Relaxed structures: In0.1875Al0.6875Ga0.125As/AlAs0.8125P0.1875 on GaAs(001)

Each layer is strained to the substrate's lattice, and an alloy is one quasirandom cell.

A superlattice of the two layers (Al41As44Ga2In5P4), relaxed in r2SCAN:
96
Lattice="7.9917 0 0 0 7.9917 0 0 0 34.2815" pbc="T T T"
Al 7.972 4.015 0.735
Al 4.014 4.052 0.721
Al 4.016 7.934 0.715
In 7.969 7.978 0.734
As 1.999 4.105 2.107
As 5.99 3.994 2.191
As 2.101 7.885 2.193
As 5.888 0.003 2.275
Al 5.982 5.978 3.637
In 2.019 2.019 3.656
Al 5.971 2.013 3.664
Al 2.009 5.975 3.67
As 4.015 5.977 5.083
As 7.971 5.983 5.063
As 4.092 2.003 5.205
As 7.898 1.997 5.165
Al 4.026 4.026 6.544
Al 7.955 4.021 6.541
Al 4.026 7.952 6.54
Ga 7.953 7.955 6.539
As 2.004 4.086 7.885
As 1.997 7.902 7.907
As 5.981 4.003 7.997
As 5.985 7.982 8.018
In 2.019 2.009 9.431
Al 5.977 2.01 9.429
Ga 2.013 5.981 9.414
Al 5.98 5.98 9.418
As 7.981 5.899 10.79
As 7.892 2.094 10.905
As 4.012 5.996 10.874
As 4.099 1.994 10.991
Al 4.028 4.028 12.349
Al 7.959 4.033 12.351
Al 4.031 7.959 12.357
In 7.954 7.956 12.361
As 1.997 4.098 13.709
As 5.993 4.019 13.833
As 2.097 7.896 13.809
As 5.89 7.981 13.933
In 2.008 2.027 15.277
Al 5.979 2.024 15.287
Al 2.016 5.971 15.272
Al 5.976 5.976 15.31
As 0.01 5.99 16.693
As 3.986 5.97 16.733
As 4.092 2.018 16.815
As 7.894 2.003 16.794
Al 4.008 4.013 18.196
Al 7.978 4.026 18.166
Al 4.008 7.973 18.156
Al 7.979 7.963 18.156
As 1.992 4.008 19.579
As 5.999 4.027 19.609
As 2 7.981 19.562
As 5.992 7.961 19.591
Al 1.992 1.995 20.97
Al 6 1.995 20.973
Al 2.034 5.998 21.012
Al 5.959 5.998 21.048
As 0.001 1.996 22.399
As 3.995 1.998 22.373
As 0.009 5.996 22.411
P 3.988 5.995 22.388
Al 0.003 0.001 23.818
Al 0.003 3.996 23.818
Al 3.994 4.035 23.751
Al 3.994 7.953 23.75
As 2.023 4.001 25.203
As 5.97 4.002 25.199
As 2.022 7.988 25.198
As 5.971 7.987 25.195
Al 2.048 1.995 26.609
Al 5.945 1.995 26.609
Al 2.042 5.998 26.618
Al 5.951 5.998 26.618
As 0.003 1.996 27.985
P 3.995 1.989 27.972
As 0.002 5.997 27.988
P 3.996 6.004 27.976
Al 3.994 0.003 29.314
Al 3.994 3.994 29.275
Al 0.004 4 29.397
Al 0.004 7.989 29.407
As 2.047 4.004 30.75
As 5.947 3.997 30.735
As 5.964 0.001 30.774
As 2.029 7.985 30.788
Al 2.035 2.015 32.171
Al 5.959 2.016 32.167
Al 2.074 5.978 32.202
Al 5.923 5.978 32.167
As 0 2.099 33.517
As 7.975 5.895 33.483
As 3.998 1.999 33.639
P 4.019 5.991 33.602
